Relaxed surfaces of TeMg7I12 (R-3)

Miller indices refer to the conventional cell with roughly a = 14.9 Å, c = 10.2 Å. A slab's termination, or an adsorbate's site, needn't be the most stable one. Unless it was free, the lattice is the bulk crystal's, which may come from another functional.

A (11-20) slab (12 I, 7 Mg and 1 Te atoms), relaxed in r2SCAN+rVV10 with the first 13 atoms held:
20
Lattice="9.338 0 0 3.7299 9.5172 0 0 0 22.315" pbc="T T F"
I 4.761 8.835 5.92
I 6.676 1.083 7.025
Mg 9.342 1.432 7.512
I 11.173 6.569 7.672
I 2.607 2.562 8.051
Mg 4.573 7.382 8.286
I 7.456 8.121 8.804
I 8.426 4.014 9.408
Mg 10.253 8.747 9.388
Te 0 0 9.908
Mg 1.865 4.759 9.908
Mg 2.815 0.77 10.427
I 4.642 5.503 10.407
I 5.578 1.445 11.004
Mg 8.48 2.133 11.525
I 10.454 6.967 11.761
I 1.877 2.952 12.146
Mg 3.72 8.095 12.308
I 6.384 8.439 12.795
I 8.28 0.684 13.891

A (11-20) slab with CO added as an adsorbate (1 C, 12 I, 7 Mg, 1 O and 1 Te atoms), relaxed in r2SCAN+rVV10 with the first 13 atoms held:
22
Lattice="9.338 0 0 3.7299 9.5172 0 0 0 22.315" pbc="T T F"
I 4.761 8.835 5.92
I 6.676 1.083 7.025
Mg 9.342 1.432 7.512
I 11.173 6.569 7.672
I 2.607 2.562 8.051
Mg 4.573 7.382 8.286
I 7.456 8.121 8.804
I 8.426 4.014 9.408
Mg 10.253 8.747 9.388
Te 0 0 9.908
Mg 1.865 4.759 9.908
Mg 2.815 0.77 10.427
I 4.642 5.503 10.407
I 5.584 1.421 11.029
Mg 8.466 2.161 11.619
I 10.448 6.936 11.744
I 1.897 2.937 12.159
Mg 3.773 8.004 12.247
I 6.431 8.414 12.772
C 7.589 3.867 12.896
O 7.137 4.666 13.541
I 8.344 0.507 13.915

A (11-20) slab with CO added as an adsorbate (1 C, 12 I, 7 Mg, 1 O and 1 Te atoms), relaxed in r2SCAN+rVV10 with the first 13 atoms held:
22
Lattice="9.338 0 0 3.7299 9.5172 0 0 0 22.315" pbc="T T F"
I 4.761 8.835 5.92
I 6.676 1.083 7.025
Mg 9.342 1.432 7.512
I 11.173 6.569 7.672
I 2.607 2.562 8.051
Mg 4.573 7.382 8.286
I 7.456 8.121 8.804
I 8.426 4.014 9.408
Mg 10.253 8.747 9.388
Te 0 0 9.908
Mg 1.865 4.759 9.908
Mg 2.815 0.77 10.427
I 4.642 5.503 10.407
I 5.588 1.469 10.997
Mg 8.472 2.121 11.516
I 10.4 6.975 11.703
I 1.867 2.969 12.155
Mg 3.756 8.021 12.333
I 6.455 8.514 12.773
I 8.305 0.655 13.884
C 3.901 6.322 13.891
O 4.055 5.488 14.627

A (11-20) slab with CO added as an adsorbate (1 C, 12 I, 7 Mg, 1 O and 1 Te atoms), relaxed in r2SCAN+rVV10 with the first 13 atoms held:
22
Lattice="9.338 0 0 3.7299 9.5172 0 0 0 22.315" pbc="T T F"
I 4.761 8.835 5.92
I 6.676 1.083 7.025
Mg 9.342 1.432 7.512
I 11.173 6.569 7.672
I 2.607 2.562 8.051
Mg 4.573 7.382 8.286
I 7.456 8.121 8.804
I 8.426 4.014 9.408
Mg 10.253 8.747 9.388
Te 0 0 9.908
Mg 1.865 4.759 9.908
Mg 2.815 0.77 10.427
I 4.642 5.503 10.407
I 5.586 1.419 11.02
Mg 8.46 2.184 11.613
I 10.451 6.936 11.749
I 1.892 2.937 12.154
Mg 3.763 8.018 12.254
I 6.43 8.405 12.774
O 7.574 3.926 12.868
C 6.874 4.616 13.434
I 8.341 0.544 13.896
